Relaxed structures: Im-3m Ta(110) on R-3c AlF3(01-12)

6 cells of Ta(110) on 2 of AlF3(01-12), with [1-10] along [2-1-10]; the film is strained by +2.9% and +1.1% in the plane and −2.1% along its normal. The learned potential PET-MAD placed the film on the substrate, for up to three pairs of terminations. DFT then relaxed up to 6 Å on each side of the interface, with the rest of the substrate held and the rest of the film rigid, and the same atoms of each slab alone.

The interface (Al24F72Ta30), relaxed in r2SCAN+rVV10:
126
Lattice="4.7951 0 0 0 9.9938 0 0 0 44.8" pbc="T T F"
F 4.311 1.122 6.702
F 4.311 6.119 6.702
F 1.106 4.502 8.028
F 1.106 9.499 8.028
F 1.519 2.048 8.083
F 1.519 7.045 8.083
Al 0.034 0.986 8.284
Al 0.034 5.983 8.284
Al 2.393 3.463 8.633
Al 2.393 8.46 8.633
F 3.426 4.879 8.745
F 3.426 9.876 8.745
F 3.85 2.482 8.794
F 3.85 7.479 8.794
F 0.468 0.884 10.137
F 0.468 5.881 10.137
F 1.852 3.39 10.277
F 1.852 8.387 10.277
F 3.352 1.811 11.578
F 3.835 4.304 11.575
F 3.352 6.808 11.578
F 3.835 9.301 11.575
Al 0.007 0.793 11.897
Al 0.007 5.79 11.897
Al 2.402 3.288 11.977
Al 2.402 8.285 11.977
F 0.957 2.273 12.294
F 1.441 4.771 12.294
F 0.957 7.27 12.294
F 1.441 9.768 12.294
F 4.311 0.692 13.674
F 2.882 3.191 13.674
F 4.311 5.689 13.674
F 2.882 8.187 13.674
F 1.441 1.61 15.053
F 0.957 4.108 15.053
F 1.441 6.607 15.053
F 0.957 9.105 15.053
Al 0 0.593 15.402
Al 2.398 3.092 15.402
Al 0 5.59 15.402
Al 2.398 8.088 15.402
F 3.839 2.075 15.751
F 3.354 4.573 15.751
F 3.839 7.072 15.751
F 3.354 9.57 15.751
F 0.484 0.494 17.131
F 1.913 2.993 17.131
F 0.484 5.491 17.131
F 1.913 7.99 17.131
F 3.354 1.412 18.51
F 3.839 3.911 18.51
F 3.354 6.409 18.51
F 3.839 8.908 18.51
Al 0 0.395 18.859
Al 2.398 2.894 18.859
Al 0 5.392 18.859
Al 2.398 7.891 18.859
F 0.957 1.877 19.208
F 1.441 4.376 19.208
F 0.957 6.874 19.208
F 1.441 9.373 19.208
F 4.311 0.297 20.588
F 2.882 2.795 20.588
F 4.311 5.294 20.588
F 2.882 7.792 20.588
F 1.438 1.202 21.983
F 0.936 3.709 21.979
F 1.433 6.211 21.995
F 0.939 8.709 21.974
Al 4.78 0.199 22.339
Al 2.39 2.699 22.297
Al 4.779 5.197 22.349
Al 2.391 7.7 22.302
F 3.836 1.692 22.669
F 3.325 4.188 22.657
F 3.831 6.694 22.67
F 3.324 9.193 22.66
F 1.932 2.591 24.023
F 1.938 7.627 24.04
F 0.393 0.08 24.093
F 0.398 5.107 24.093
F 3.318 1.016 25.534
F 3.847 3.512 25.515
F 3.317 6.008 25.515
F 3.849 8.51 25.56
Al 2.374 2.526 25.727
Al 2.373 7.515 25.744
Al 4.775 0.025 25.895
Al 4.784 5.014 25.926
F 0.906 1.548 26.039
F 1.484 4.038 26.034
F 0.904 6.56 26.044
F 1.469 9.039 26.109
F 2.642 2.484 27.514
F 2.661 7.38 27.522
Ta 3.838 1.558 29.132
Ta 3.868 4.954 29.118
Ta 3.829 8.353 29.139
Ta 1.235 9.941 29.138
Ta 1.27 3.348 29.154
Ta 1.263 6.573 29.156
Ta 1.356 1.623 31.32
Ta 3.757 3.283 31.314
Ta 3.751 6.624 31.316
Ta 1.353 8.287 31.323
Ta 1.322 4.955 31.369
Ta 3.781 9.954 31.377
Ta 3.759 1.621 33.599
Ta 1.362 3.287 33.599
Ta 3.759 4.953 33.599
Ta 1.362 6.619 33.599
Ta 3.759 8.284 33.599
Ta 1.362 9.95 33.599
Ta 1.363 1.62 35.922
Ta 3.761 3.286 35.922
Ta 1.363 4.952 35.922
Ta 3.761 6.617 35.922
Ta 1.363 8.283 35.922
Ta 3.761 9.949 35.922
Ta 3.768 1.618 38.077
Ta 1.37 3.284 38.077
Ta 3.768 4.95 38.077
Ta 1.37 6.615 38.077
Ta 3.768 8.281 38.077
Ta 1.37 9.947 38.077

The strained slab of Im-3m Ta(110) alone (Ta30), relaxed in r2SCAN+rVV10:
30
Lattice="4.7951 0 0 0 9.9938 0 0 0 22.4" pbc="T T F"
Ta 3.717 1.61 6.755
Ta 1.32 3.276 6.755
Ta 3.717 4.942 6.755
Ta 1.32 6.607 6.755
Ta 3.717 8.273 6.755
Ta 1.32 9.938 6.755
Ta 1.32 1.61 8.931
Ta 3.717 3.276 8.931
Ta 1.32 4.941 8.931
Ta 3.717 6.607 8.931
Ta 1.32 8.273 8.931
Ta 3.717 9.938 8.931
Ta 3.718 1.61 11.2
Ta 1.321 3.276 11.2
Ta 3.718 4.941 11.2
Ta 1.321 6.607 11.2
Ta 3.718 8.273 11.2
Ta 1.321 9.938 11.2
Ta 1.323 1.609 13.524
Ta 3.72 3.275 13.524
Ta 1.323 4.94 13.524
Ta 3.72 6.606 13.524
Ta 1.323 8.272 13.524
Ta 3.72 9.937 13.524
Ta 3.727 1.607 15.679
Ta 1.33 3.273 15.679
Ta 3.727 4.938 15.679
Ta 1.33 6.604 15.679
Ta 3.727 8.27 15.679
Ta 1.33 9.935 15.679
